Relaxed crystal structures

LiAsTe2 (Cc), relaxed in r2SCAN+rVV10:
{"group": "Cc", "cell": {"a": 13.286, "b": 5.896, "c": 5.944, "beta": 112.9}, "sites": [["Li", "4a", 0.24, 0.2688, 0.745], ["As", "4a", 0.0236, 0.2145, 0.0813], ["Te", "4a", 0.9805, 0.2332, 0.4874], ["Te", "4a", 0.2322, 0.2368, 0.2314]]}

NaLiAs2Te4 (R-3m), relaxed in r2SCAN+rVV10:
{"group": "R-3m", "cell": {"a": 4.145, "c": 43.129}, "sites": [["Li", "3a", 0, 0, 0], ["Na", "3b", 0, 0, 0.5], ["As", "6c", 0, 0, 0.2537], ["Te", "6c", 0, 0, 0.1173], ["Te", "6c", 0, 0, 0.3748]]}

Li2SbAsTe4 (R-3m), relaxed in r2SCAN+rVV10:
{"group": "R-3m", "cell": {"a": 4.203, "c": 41.78}, "sites": [["As", "3a", 0, 0, 0], ["Sb", "3b", 0, 0, 0.5], ["Li", "6c", 0, 0, 0.2519], ["Te", "6c", 0, 0, 0.1225], ["Te", "6c", 0, 0, 0.3721]]}

Li2SbAsTe4 (Cm), relaxed in r2SCAN+rVV10:
{"group": "Cm", "cell": {"a": 7.377, "b": 4.203, "c": 14.098, "beta": 100.16}, "sites": [["As", "2a", 0.014, 0, 0.998], ["Te", "2a", 0.3456, 0, 0.1157], ["Li", "2a", 0.7654, 0, 0.2428], ["Te", "2a", 0.1282, 0, 0.3661], ["Sb", "2a", 0.5049, 0, 0.4982], ["Te", "2a", 0.8802, 0, 0.6306], ["Li", "2a", 0.2565, 0, 0.7529], ["Te", "2a", 0.5982, 0, 0.8801]]}
